Relaxed crystal structures

GeSi (F-43m), relaxed in r2SCAN:
{"group": "F-43m", "cell": {"a": 5.545}, "sites": [["Si", "4a", 0, 0, 0], ["Ge", "4c", 0.25, 0.25, 0.25]]}

GeSi7 (R3m), relaxed in r2SCAN:
{"group": "R3m", "cell": {"a": 3.867, "c": 37.884}, "sites": [["Ge", "3a", 0, 0, 0], ["Si", "3a", 0, 0, 0.0634], ["Si", "3a", 0, 0, 0.2495], ["Si", "3a", 0, 0, 0.3116], ["Si", "3a", 0, 0, 0.5001], ["Si", "3a", 0, 0, 0.5623], ["Si", "3a", 0, 0, 0.7505], ["Si", "3a", 0, 0, 0.8128]]}

GeSi7 (P63mc), relaxed in r2SCAN:
{"group": "P6_3mc", "cell": {"a": 7.7, "c": 6.369}, "sites": [["Ge", "2b", "1/3", "2/3", 0], ["Si", "6c", 0.8338, 0.1662, -0.0005], ["Si", "2b", "1/3", "2/3", 0.3787], ["Si", "6c", 0.8352, 0.1648, 0.3718]]}

GeSi3 (R-3m), relaxed in r2SCAN:
{"group": "R-3m", "cell": {"a": 7.772, "c": 9.514}, "sites": [["Ge", "6c", 0, 0, 0.1278], ["Si", "18h", 0.1683, 0.8317, 0.2091]]}

SnSi7 (P-43m), relaxed in r2SCAN:
{"group": "P-43m", "cell": {"a": 5.582}, "sites": [["Sn", "1a", 0, 0, 0], ["Si", "3c", 0, 0.5, 0.5], ["Si", "4e", 0.2617, 0.2617, 0.2617]]}

GaSi6P (R3m), relaxed in r2SCAN:
{"group": "R3m", "cell": {"a": 7.699, "c": 9.421}, "sites": [["Ga", "3a", 0, 0, 0.125], ["P", "3a", 0, 0, 0.8703], ["Si", "9b", 0.1674, 0.8326, 0.2053], ["Si", "9b", 0.8335, 0.1665, 0.7877]]}

GeSi7 (R-3m), relaxed in r2SCAN:
{"group": "R-3m", "cell": {"a": 7.735, "c": 18.945}, "sites": [["Ge", "6c", 0, 0, 0.0639], ["Si", "6c", 0, 0, 0.4375], ["Si", "18h", 0.8316, 0.1684, 0.1046], ["Si", "18h", 0.4999, 0.5001, 0.0625]]}

GeSi7 (Pmma), relaxed in r2SCAN:
{"group": "Pmma", "cell": {"a": 3.867, "b": 3.868, "c": 21.88}, "sites": [["Ge", "2e", 0.25, 0, 0.0334], ["Si", "2f", 0.25, 0.5, 0.0973], ["Si", "2f", 0.25, 0.5, 0.841], ["Si", "2e", 0.25, 0, 0.7789], ["Si", "2e", 0.25, 0, 0.2831], ["Si", "2f", 0.25, 0.5, 0.345], ["Si", "2f", 0.25, 0.5, 0.593], ["Si", "2e", 0.25, 0, 0.531]]}
